Relaxed structures: SrCaMg4Al4N8

In SrCaMg4Al4N8, every Mg atom was replaced by Co, Zn or Cd. Each began in the structure of SrCaMg4Al4N8, and the atoms and the lattice relaxed within its symmetry.

SrCaMg4Al4N8 (P1), relaxed in PBEsol (VASP):
18
Lattice="0.4059 -5.9753 0 -6.0016 0 0 1.7964 -1.6821 -6.096" pbc="T T T"
Sr -3.599 -7.544 -6.073
Al -0.426 -6.238 -5.492
N 1.177 -5.276 -5.27
Al -3.074 -4.473 -4.976
N -0.356 -1.987 -4.857
N -1.844 -5.718 -4.279
Mg 0.437 -3.716 -4.154
N -3.558 -3.059 -3.742
Mg -1.939 -1.88 -3.583
Ca -4.675 -6.731 -3.066
Al -1.326 -5.4 -2.444
N 0.29 -4.453 -2.244
Al -3.963 -3.636 -1.95
N -1.219 -1.156 -1.833
N -2.735 -4.883 -1.231
Mg -0.443 -2.888 -1.111
N -4.437 -2.241 -0.697
Mg -2.805 -1.053 -0.553

SrCaCd4Al4N8 (P1), held on the lattice of SrCaMg4Al4N8, relaxed in PBEsol (VASP):
18
Lattice="0.4059 -5.9752 0 -6.0016 0 0 1.7964 -1.6821 -6.096" pbc="T T T"
Sr -3.6 -7.591 -6.055
Al -0.399 -6.176 -5.496
N 1.29 -5.431 -5.176
Al -3.106 -4.488 -4.976
N -0.221 -1.822 -4.863
N -1.744 -5.549 -4.294
Cd 0.182 -3.774 -4.216
N -3.638 -3.124 -3.745
Cd -1.996 -1.911 -3.58
Ca -4.653 -6.789 -3.054
Al -1.288 -5.345 -2.453
N 0.413 -4.613 -2.181
Al -3.992 -3.656 -1.955
N -1.067 -0.997 -1.835
N -2.625 -4.708 -1.249
Cd -0.684 -2.959 -1.159
N -4.508 -2.316 -0.694
Cd -2.86 -1.084 -0.574
